Relaxed structures: Fm-3m YB12(111) on Fm-3m Mg2Ge(111)

3 cells of YB12(111) on 4 of Mg2Ge(111), with [11-2] along [10-1]; the film is strained by −2.2% and −2.2% in the plane and +0.3% along its normal. The learned potential PET-MAD placed the film on the substrate, for up to three pairs of terminations. DFT then relaxed up to 6 Å on each side of the interface, with the rest of the substrate held and the rest of the film rigid, and the same atoms of each slab alone.

The interface (108 B, 28 Ge, 56 Mg and 9 Y atoms), relaxed in r2SCAN+rVV10:
201
Lattice="8.9696 0 0 -4.4848 7.7679 0 0 0 51.2" pbc="T T F"
Mg 0 2.59 6.802
Mg 4.484 2.59 6.802
Mg -2.243 6.474 6.802
Mg 2.242 6.474 6.802
Ge 4.483 0 7.505
Ge 8.968 0 7.505
Ge 2.241 3.884 7.505
Ge 6.726 3.884 7.505
Mg 2.243 1.295 8.504
Mg 6.728 1.295 8.504
Mg 0.001 5.179 8.504
Mg 4.486 5.179 8.504
Mg 0.001 0 10.302
Mg 4.486 0 10.302
Mg -2.241 3.884 10.302
Mg 2.244 3.884 10.302
Ge 2.243 1.295 11.243
Ge 6.727 1.295 11.243
Ge 0 5.179 11.243
Ge 4.485 5.179 11.243
Mg 0 2.589 12.142
Mg 4.485 2.589 12.142
Mg -2.242 6.473 12.142
Mg 2.242 6.473 12.142
Mg 2.242 1.295 13.973
Mg 6.727 1.295 13.973
Mg 0 5.179 13.973
Mg 4.485 5.179 13.973
Ge 0 2.589 14.889
Ge 4.485 2.589 14.889
Ge -2.242 6.473 14.889
Ge 2.242 6.473 14.889
Mg 0 0 15.804
Mg 4.485 0 15.804
Mg -2.242 3.884 15.804
Mg 2.242 3.884 15.804
Mg 0 2.589 17.635
Mg 4.485 2.589 17.635
Mg -2.242 6.473 17.635
Mg 2.242 6.473 17.635
Ge 0 0 18.551
Ge 4.485 0 18.551
Ge -2.242 3.884 18.551
Ge 2.242 3.884 18.551
Mg 2.242 1.295 19.466
Mg 6.727 1.295 19.466
Mg 0 5.179 19.466
Mg 4.485 5.179 19.466
Mg 0 0 21.297
Mg 4.485 0 21.297
Mg -2.242 3.884 21.297
Mg 2.242 3.884 21.297
Ge 2.242 1.295 22.212
Ge 6.727 1.295 22.212
Ge 0 5.179 22.212
Ge 4.485 5.179 22.212
Mg 0 2.589 23.128
Mg 4.485 2.589 23.128
Mg -2.242 6.473 23.128
Mg 2.242 6.473 23.128
Mg 2.242 1.295 24.959
Mg 6.727 1.295 24.959
Mg 0 5.179 24.959
Mg 4.485 5.179 24.959
Ge 2.223 6.467 25.787
Ge 0 2.603 25.929
Ge 4.514 2.593 25.93
Ge -2.234 6.468 25.926
Mg 6.717 3.879 26.633
Mg 4.41 7.728 26.726
Mg 4.543 0.035 26.889
Mg 2.331 3.913 26.857
Mg 2.133 6.436 28.528
Mg 0.358 2.442 28.695
Mg -2.253 6.854 28.697
Mg 4.206 2.368 29.196
Ge 4.29 7.714 29.365
Ge 2.248 4.002 29.547
Ge 0.036 7.613 29.628
Mg 3.992 5.602 31.174
Mg 6.84 0.557 31.275
Mg 1.295 0.658 31.341
Mg 0.807 5.55 31.258
Ge 5.572 3.138 31.616
B 2.548 6.528 32.874
B 4.062 7.415 32.9
B 2.623 1.401 33.029
B -0.447 4.781 33.026
B 2.535 4.834 32.98
B -3.44 6.59 32.996
B -0.461 1.353 33.092
B 4.059 2.225 33.077
B 7.082 2.272 33.119
B -1.917 3.974 33.062
B 1.06 3.987 33.136
B 4.036 4.018 33.058
B 5.53 4.868 33.06
B -1.928 7.425 33.121
B 5.539 1.371 33.224
B 1.121 2.243 33.177
B -0.488 6.499 33.169
B 1.104 7.407 33.178
B 1.991 0.691 34.549
B 2.013 5.849 34.487
B -4.017 7.504 34.508
B 0.454 1.483 34.624
B 4.986 2.302 34.628
B 6.506 3.168 34.594
B 4.984 4.044 34.576
B 0.441 4.965 34.565
B 0.492 6.686 34.651
Y 2.507 3.205 35.223
Y -2.004 5.779 35.223
Y 6.99 0.616 35.285
B 2.941 0.655 35.99
B 4.479 1.504 36.013
B 0 2.349 36.008
B -1.523 3.212 35.999
B -0.014 4.118 35.989
B 4.482 4.916 35.981
B 2.96 5.818 35.96
B 4.492 6.686 35.968
B -0.033 7.522 36.016
B -0.51 1.473 37.449
B 5.493 1.509 37.449
B 1.002 2.35 37.45
B 6.947 2.35 37.447
B 1.008 4.098 37.449
B 3.975 4.062 37.449
B 2.463 4.939 37.447
B 5.487 4.939 37.45
B -3.477 6.687 37.449
B -0.51 6.652 37.449
B -2.022 7.528 37.447
B 1.002 7.528 37.45
B 2.46 1.511 37.452
B 3.977 2.382 37.451
B -2.025 4.101 37.452
B -0.507 4.971 37.451
B 2.46 6.69 37.452
B 3.977 7.561 37.451
B 4.992 0.638 38.914
B 3.465 1.514 38.913
B -1.014 2.343 38.911
B 0.507 3.228 38.914
B -1.02 4.103 38.913
B 3.471 4.932 38.911
B 4.992 5.817 38.914
B 3.465 6.692 38.913
B -1.014 7.521 38.911
Y 0.987 0.634 39.618
Y 5.472 3.224 39.618
Y 0.987 5.813 39.618
B 5.951 0.642 40.314
B 7.476 1.512 40.31
B 2.984 2.344 40.314
B 1.466 3.231 40.314
B 2.992 4.101 40.31
B -1.5 4.933 40.314
B -3.018 5.82 40.314
B -1.493 6.691 40.31
B 2.984 7.523 40.314
B -0.487 1.51 41.764
B 2.48 1.468 41.764
B 5.442 1.506 41.772
B 0.964 2.348 41.764
B 3.99 2.345 41.772
B 6.964 2.381 41.766
B -2.005 4.057 41.764
B 0.957 4.096 41.772
B 3.998 4.1 41.764
B -0.495 4.934 41.772
B 5.449 4.937 41.764
B 2.479 4.97 41.766
B 2.48 6.646 41.764
B -3.528 6.685 41.772
B -0.487 6.689 41.764
B 0.964 7.526 41.764
B 3.99 7.523 41.772
B -2.005 7.56 41.766
B 7.954 0.644 43.222
B 6.466 1.49 43.223
B 1.992 2.365 43.216
B 3.469 3.234 43.222
B 1.981 4.079 43.223
B -2.493 4.954 43.216
B -1.016 5.823 43.222
B -2.503 6.669 43.223
B 1.992 7.543 43.216
Y 3.972 0.634 43.939
Y -0.513 3.223 43.939
Y 3.972 5.812 43.939
B 0.068 0.642 44.477
B 1.449 1.426 44.468
B 5.922 2.43 44.476
B 4.553 3.231 44.477
B 5.934 4.016 44.468
B 1.437 5.019 44.476
B 0.068 5.821 44.477
B 1.449 6.605 44.468
B -3.048 7.609 44.476

The strained slab of Fm-3m YB12(111) alone (108 B and 9 Y atoms), relaxed in r2SCAN+rVV10:
117
Lattice="8.9696 0 0 -4.4848 7.7679 0 0 0 25.6" pbc="T T F"
B 5.163 1.458 7
B 0.605 2.376 6.989
B 0.677 4.047 6.999
B 5.089 4.966 6.989
B -3.806 6.637 6.999
B 0.604 7.555 6.989
B -0.794 1.43 7.217
B 3.639 2.36 7.239
B 3.69 4.02 7.216
B -0.846 4.95 7.239
B -0.795 6.609 7.216
B 3.638 7.539 7.239
B 2.123 1.544 7.345
B 6.603 2.286 7.32
B -2.362 4.132 7.344
B 2.118 4.875 7.32
B 2.123 6.722 7.344
B -2.366 7.465 7.319
B 0.548 1.529 8.601
B 4.995 2.314 8.611
B 5.033 4.118 8.601
B 0.509 4.904 8.611
B 0.548 6.707 8.601
B -3.976 7.493 8.611
B 2.011 0.609 8.78
B 6.496 3.199 8.781
B 2.011 5.788 8.78
Y 6.972 0.63 9.436
Y 2.488 3.22 9.435
Y -1.997 5.809 9.435
B 3.01 0.612 10.137
B 4.522 1.503 10.091
B 0.055 2.338 10.089
B -1.474 3.201 10.137
B 0.037 4.092 10.091
B 4.539 4.927 10.089
B 3.01 5.791 10.137
B 4.522 6.682 10.091
B 0.054 7.516 10.089
B -0.469 1.465 11.566
B 2.501 1.503 11.569
B 5.533 1.5 11.566
B 1.042 2.341 11.567
B 6.988 2.341 11.564
B 4.018 2.374 11.568
B -1.984 4.092 11.569
B 1.048 4.089 11.566
B 4.016 4.054 11.566
B 2.503 4.93 11.564
B 5.527 4.931 11.567
B -0.467 4.963 11.568
B -0.469 6.643 11.566
B -3.436 6.679 11.566
B 2.501 6.681 11.569
B -1.982 7.52 11.564
B 1.043 7.52 11.567
B 4.018 7.552 11.568
B 5.032 0.63 13.031
B 3.506 1.505 13.03
B -0.974 2.334 13.028
B 0.548 3.219 13.031
B -0.979 4.094 13.03
B 3.511 4.924 13.028
B 5.032 5.809 13.031
B 3.506 6.684 13.03
B -0.974 7.513 13.028
Y 1.027 0.626 13.735
Y 5.512 3.215 13.735
Y 1.027 5.805 13.735
B 5.992 0.633 14.431
B 7.517 1.504 14.427
B 3.025 2.336 14.431
B 1.507 3.223 14.431
B 3.032 4.093 14.427
B -1.46 4.925 14.431
B -2.978 5.812 14.431
B -1.453 6.682 14.427
B 3.025 7.514 14.431
B -0.447 1.502 15.881
B 2.52 1.459 15.881
B 5.482 1.498 15.889
B 1.004 2.339 15.881
B 4.03 2.336 15.889
B 7.005 2.372 15.883
B -1.965 4.048 15.881
B 0.997 4.087 15.889
B 4.038 4.091 15.881
B -0.455 4.926 15.889
B 5.489 4.929 15.881
B 2.52 4.962 15.883
B 2.52 6.638 15.881
B -3.488 6.676 15.889
B -0.447 6.681 15.881
B 1.004 7.518 15.881
B 4.03 7.515 15.889
B -1.965 7.551 15.883
B 7.994 0.636 17.339
B 6.507 1.482 17.34
B 2.032 2.356 17.333
B 3.509 3.225 17.339
B 2.022 4.071 17.34
B -2.452 4.946 17.333
B -0.976 5.815 17.339
B -2.463 6.66 17.34
B 2.032 7.535 17.333
Y 4.012 0.625 18.056
Y -0.473 3.215 18.056
Y 4.012 5.804 18.056
B 0.109 0.634 18.594
B 1.49 1.418 18.585
B 5.963 2.421 18.594
B 4.593 3.223 18.594
B 5.975 4.007 18.585
B 1.478 5.011 18.594
B 0.109 5.812 18.594
B 1.49 6.596 18.585
B -3.007 7.6 18.594

The interface (108 B, 28 Ge, 56 Mg and 9 Y atoms), relaxed in r2SCAN+rVV10:
201
Lattice="8.9696 0 0 -4.4848 7.7679 0 0 0 50.4" pbc="T T F"
Mg 0 2.59 6.942
Mg 4.484 2.59 6.942
Mg -2.243 6.474 6.942
Mg 2.242 6.474 6.942
Ge 4.483 0 7.644
Ge 8.968 0 7.644
Ge 2.241 3.884 7.644
Ge 6.726 3.884 7.644
Mg 2.243 1.295 8.643
Mg 6.728 1.295 8.643
Mg 0.001 5.179 8.643
Mg 4.486 5.179 8.643
Mg 0.001 0 10.441
Mg 4.486 0 10.441
Mg -2.241 3.884 10.441
Mg 2.244 3.884 10.441
Ge 2.243 1.295 11.382
Ge 6.727 1.295 11.382
Ge 0 5.179 11.382
Ge 4.485 5.179 11.382
Mg 0 2.589 12.281
Mg 4.485 2.589 12.281
Mg -2.242 6.473 12.281
Mg 2.242 6.473 12.281
Mg 2.242 1.295 14.112
Mg 6.727 1.295 14.112
Mg 0 5.179 14.112
Mg 4.485 5.179 14.112
Ge 0 2.589 15.028
Ge 4.485 2.589 15.028
Ge -2.242 6.473 15.028
Ge 2.242 6.473 15.028
Mg 0 0 15.943
Mg 4.485 0 15.943
Mg -2.242 3.884 15.943
Mg 2.242 3.884 15.943
Mg 0 2.589 17.774
Mg 4.485 2.589 17.774
Mg -2.242 6.473 17.774
Mg 2.242 6.473 17.774
Ge 0 0 18.69
Ge 4.485 0 18.69
Ge -2.242 3.884 18.69
Ge 2.242 3.884 18.69
Mg 2.242 1.295 19.605
Mg 6.727 1.295 19.605
Mg 0 5.179 19.605
Mg 4.485 5.179 19.605
Mg 0 0 21.436
Mg 4.485 0 21.436
Mg -2.242 3.884 21.436
Mg 2.242 3.884 21.436
Ge 2.242 1.295 22.352
Ge 6.727 1.295 22.352
Ge 0 5.179 22.352
Ge 4.485 5.179 22.352
Mg 0 2.589 23.267
Mg 4.485 2.589 23.267
Mg -2.242 6.473 23.267
Mg 2.242 6.473 23.267
Mg 2.242 1.295 25.098
Mg 6.727 1.295 25.098
Mg 0 5.179 25.098
Mg 4.485 5.179 25.098
Ge 0.005 2.559 26.043
Ge 4.488 2.591 26.008
Ge -2.272 6.488 26.049
Ge 2.256 6.49 26.034
Mg 4.486 0.026 26.871
Mg 2.267 3.873 26.872
Mg 6.71 3.875 26.866
Mg 4.481 7.756 27.35
Mg 4.48 2.588 28.694
Mg -0.003 2.992 28.694
Mg -1.871 6.262 28.698
Mg 1.882 6.251 28.691
Mg 2.14 1.236 29.69
Mg 6.822 1.226 29.687
Mg 4.479 5.299 29.684
Ge 4.502 0.024 29.901
Ge 2.257 3.852 29.891
Ge 6.696 3.876 29.894
Ge -0.004 0.012 30.481
Mg 0.003 5.165 30.908
B 7.073 0.022 31.826
B 0.971 1.603 31.83
B 5.392 6.1 31.821
B 5.58 0.836 31.873
B 2.418 2.49 31.885
B 0.967 3.287 31.894
B 5.431 4.402 31.874
B -2.115 5.263 31.875
B 1.137 6.942 31.879
Y 7.454 2.589 32.562
Y 2.967 5.132 32.559
Y -1.48 7.751 32.563
B 5.013 1.72 33.204
B 3.474 2.537 33.206
B 4.95 3.465 33.199
B 0.477 4.271 33.211
B -1.023 5.189 33.206
B 0.524 6.034 33.205
B 7.957 0.02 33.273
B 0.531 0.835 33.27
B 4.946 6.861 33.272
B 4.465 0.825 34.659
B 1.512 0.865 34.719
B 7.435 0.858 34.715
B -0.018 1.726 34.683
B 2.958 1.706 34.699
B 5.99 1.686 34.694
B -0.007 3.402 34.681
B 5.997 3.431 34.65
B 2.967 3.457 34.656
B -1.522 4.279 34.665
B 1.515 4.29 34.663
B 4.485 4.319 34.691
B -1.535 6.042 34.674
B 1.513 6.039 34.673
B 4.481 5.991 34.72
B -2.976 6.886 34.687
B -0.019 6.912 34.66
B 2.97 6.868 34.691
B 3.982 1.677 36.141
B 5.493 2.587 36.137
B 3.95 3.439 36.138
B -0.525 4.276 36.138
B 1.009 5.153 36.135
B -0.517 6.044 36.133
B 8.455 0.86 36.153
B 3.964 6.867 36.156
B -3.477 7.743 36.154
Y 1.486 2.568 36.85
Y 5.971 5.157 36.85
Y 1.486 7.746 36.85
B 3.491 0.858 37.555
B 7.969 1.687 37.557
B 6.449 2.573 37.558
B -0.994 3.447 37.555
B 3.484 4.276 37.557
B 1.964 5.162 37.558
B 3.491 6.036 37.555
B -1.001 6.865 37.557
B -2.52 7.752 37.558
B 7.464 0.817 39.018
B 1.465 0.855 39.021
B 4.497 0.852 39.018
B 0.006 1.694 39.019
B 2.982 1.726 39.021
B 5.952 1.694 39.017
B 0.012 3.442 39.018
B 2.98 3.406 39.018
B 5.949 3.445 39.021
B -1.503 4.315 39.021
B 1.467 4.283 39.017
B 4.491 4.283 39.019
B -1.505 5.996 39.018
B 1.465 6.034 39.021
B 4.497 6.031 39.018
B -3.018 6.872 39.017
B 0.006 6.872 39.019
B 2.982 6.905 39.021
B 6.967 1.7 40.447
B 2.482 4.29 40.447
B -2.003 6.879 40.447
B 2.476 0.867 40.497
B -0.491 2.589 40.492
B 6.96 3.456 40.497
B 3.994 5.178 40.492
B 2.476 6.045 40.497
B -0.491 7.767 40.492
Y 4.47 2.553 41.148
Y -0.015 5.143 41.148
Y 4.469 7.732 41.148
B 6.472 0.843 41.803
B 1.987 3.432 41.803
B -2.498 6.021 41.803
B 4.949 0.036 41.934
B 2.029 1.709 41.942
B 0.464 2.626 41.934
B -2.456 4.298 41.942
B 4.949 5.215 41.934
B 2.029 6.888 41.942
B 7.353 0.5 43.247
B 2.868 3.089 43.247
B -1.616 5.678 43.247
B 1.354 0.585 43.329
B 5.742 1.428 43.262
B -0.135 1.458 43.309
B 5.839 3.174 43.329
B 1.258 4.017 43.262
B 4.35 4.048 43.309
B 1.354 5.763 43.329
B -3.227 6.607 43.262
B -0.135 6.637 43.309
B 4.306 0.555 43.577
B 2.83 1.414 43.575
B -0.178 3.144 43.577
B -1.655 4.003 43.575
B 4.306 5.733 43.577
B 2.83 6.593 43.575

The strained slab of Fm-3m YB12(111) alone (108 B and 9 Y atoms), relaxed in r2SCAN+rVV10:
117
Lattice="8.9696 0 0 -4.4848 7.7679 0 0 0 25.6" pbc="T T F"
B 5.517 0.783 6.985
B 1.034 1.78 6.995
B 2.409 2.578 6.985
B 1.034 3.37 6.986
B 5.517 4.369 6.995
B -2.078 5.168 6.985
B 5.515 5.959 6.986
B 1.033 6.961 6.995
B 2.408 7.759 6.984
Y 7.472 2.581 7.48
Y 2.984 5.169 7.48
Y -1.497 7.755 7.48
B 0.497 0.843 8.244
B 4.975 1.715 8.241
B 3.487 2.571 8.24
B 4.975 3.436 8.245
B 0.489 4.303 8.241
B -0.998 5.162 8.24
B 0.491 6.025 8.244
B 4.968 6.89 8.24
B 3.487 7.758 8.239
B 4.475 0.827 9.692
B 1.515 0.86 9.694
B 7.451 0.869 9.687
B -0.011 1.736 9.691
B 2.967 1.698 9.694
B 5.999 1.708 9.688
B -0.01 3.415 9.691
B 6 3.446 9.692
B 2.969 3.458 9.685
B -1.517 4.287 9.692
B 1.515 4.297 9.686
B 4.476 4.327 9.694
B -1.516 6.049 9.683
B 1.516 6.036 9.69
B 4.478 6.004 9.695
B -2.97 6.889 9.684
B -0.009 6.917 9.693
B 2.97 6.876 9.69
B 8.45 0.865 11.155
B 3.971 1.693 11.156
B 5.497 2.575 11.156
B 3.968 3.456 11.156
B -0.512 4.281 11.155
B 1.013 5.166 11.154
B -0.519 6.044 11.154
B 3.973 6.87 11.156
B -3.472 7.756 11.155
Y 1.49 2.575 11.868
Y 5.975 5.164 11.868
Y 1.49 7.753 11.868
B 3.495 0.865 12.572
B 7.973 1.693 12.574
B 6.453 2.58 12.576
B -0.99 3.454 12.572
B 3.488 4.283 12.574
B 1.968 5.169 12.576
B 3.495 6.043 12.572
B -0.997 6.872 12.574
B -2.516 7.759 12.576
B 7.468 0.824 14.036
B 1.469 0.862 14.039
B 4.501 0.859 14.036
B 0.011 1.7 14.037
B 2.986 1.733 14.038
B 5.956 1.7 14.035
B 0.016 3.449 14.036
B 2.984 3.413 14.036
B 5.953 3.451 14.039
B -1.499 4.322 14.038
B 1.471 4.29 14.035
B 4.495 4.29 14.037
B -1.501 6.003 14.036
B 1.469 6.041 14.039
B 4.501 6.038 14.036
B -3.014 6.879 14.035
B 0.011 6.879 14.037
B 2.986 6.912 14.038
B 3.998 0.006 15.51
B 2.48 0.873 15.515
B 6.971 1.707 15.465
B -0.487 2.595 15.51
B 6.965 3.463 15.515
B 2.486 4.296 15.465
B 3.998 5.185 15.51
B 2.48 6.052 15.515
B -1.999 6.886 15.465
Y 4.474 2.56 16.166
Y -0.011 5.149 16.166
Y 4.474 7.739 16.166
B 6.476 0.85 16.821
B 1.991 3.439 16.821
B -2.494 6.028 16.821
B 4.953 0.043 16.952
B 2.033 1.716 16.96
B 0.469 2.632 16.952
B -2.452 4.305 16.96
B 4.953 5.222 16.952
B 2.033 6.894 16.96
B 7.357 0.507 18.265
B 1.359 0.592 18.347
B 5.746 1.435 18.279
B -0.131 1.465 18.326
B 2.872 3.096 18.265
B 5.843 3.181 18.347
B 1.262 4.024 18.279
B 4.354 4.054 18.326
B -1.612 5.685 18.265
B 1.359 5.77 18.347
B -3.223 6.614 18.279
B -0.131 6.644 18.326
B 4.311 0.561 18.595
B 2.834 1.421 18.593
B -0.174 3.151 18.595
B -1.651 4.01 18.593
B 4.311 5.74 18.595
B 2.834 6.6 18.593
